Relaxed surfaces of Eu3Ni7B2 (R-3m)

Miller indices refer to the conventional cell with roughly a = 5.2 Å, c = 21.7 Å. A slab's termination, or an adsorbate's site, needn't be the most stable one. Unless it was free, the lattice is the bulk crystal's, which may come from another functional.

A (0001) slab (4 B, 6 Eu and 14 Ni atoms, net moment 42.1 μB), relaxed in RPBE:
24
Lattice="5.2518 0 0 0 9.0963 0 0 0 22.7525" pbc="T T F"
Eu 2.626 1.325 7.974
Eu 0 6.208 8.038
Ni 0 9.083 8.054
Ni 0 1.501 9.977
Ni 1.316 3.8 9.992
Ni 3.936 3.8 9.992
Ni 2.626 6.061 10.007
Ni 1.3 8.332 9.998
Ni 3.951 8.332 9.998
B 0 3.021 11.329
B 0 0.011 11.423
Eu 2.626 1.516 11.376
B 2.626 4.541 11.365
Eu 0 6.064 11.376
B 2.626 7.587 11.387
Ni 2.626 6.068 12.745
Ni 0 1.531 12.775
Ni 1.3 3.796 12.754
Ni 3.951 3.796 12.754
Ni 1.316 8.328 12.76
Ni 3.936 8.328 12.76
Ni 0 3.046 14.698
Eu 0 5.921 14.714
Eu 2.626 1.707 14.779

A (0001) slab with C added as an adsorbate (4 B, 1 C, 6 Eu and 14 Ni atoms, net moment 41.6 μB), relaxed in RPBE with the first 15 atoms held:
25
Lattice="5.2518 0 0 0 9.0963 0 0 0 22.7525" pbc="T T F"
Eu 2.626 1.325 6.724
Eu 0 6.208 6.788
Ni 0 9.083 6.804
Ni 0 1.501 8.727
Ni 1.316 3.8 8.742
Ni 3.936 3.8 8.742
Ni 1.3 8.332 8.748
Ni 3.951 8.332 8.748
Ni 2.626 6.061 8.757
Eu 2.626 1.516 10.126
B 0 3.021 10.079
B 2.626 4.541 10.115
Eu 0 6.064 10.126
B 2.626 7.587 10.137
B 0 0.011 10.173
Ni 0 1.523 11.52
Ni 1.299 3.798 11.508
Ni 3.953 3.798 11.508
Ni 2.626 6.084 11.63
Ni 1.322 8.322 11.629
Ni 3.929 8.322 11.629
C 2.626 7.564 12.815
Ni 0 3.06 13.44
Eu 2.626 1.396 13.533
Eu 0 6.168 13.524

A (0001) slab with C added as an adsorbate (4 B, 1 C, 6 Eu and 14 Ni atoms, net moment 42.3 μB), relaxed in RPBE with the first 15 atoms held:
25
Lattice="5.2518 0 0 0 9.0963 0 0 0 22.7525" pbc="T T F"
Eu 2.626 1.325 6.724
Eu 0 6.208 6.788
Ni 0 9.083 6.804
Ni 0 1.501 8.727
Ni 1.316 3.8 8.742
Ni 3.936 3.8 8.742
Ni 1.3 8.332 8.748
Ni 3.951 8.332 8.748
Ni 2.626 6.061 8.757
Eu 2.626 1.516 10.126
B 0 3.021 10.079
B 2.626 4.541 10.115
Eu 0 6.064 10.126
B 2.626 7.587 10.137
B 0 0.011 10.173
Ni 3.977 3.86 11.417
Ni 5.134 1.499 11.484
Ni 1.366 3.719 11.524
Ni 2.641 6.064 11.506
Ni 1.27 8.242 11.464
Ni 3.894 8.436 11.696
C 3.873 0.823 12.828
Ni 3.51 2.502 13.231
Eu 0.004 5.61 13.464
Eu 1.288 0.863 13.852
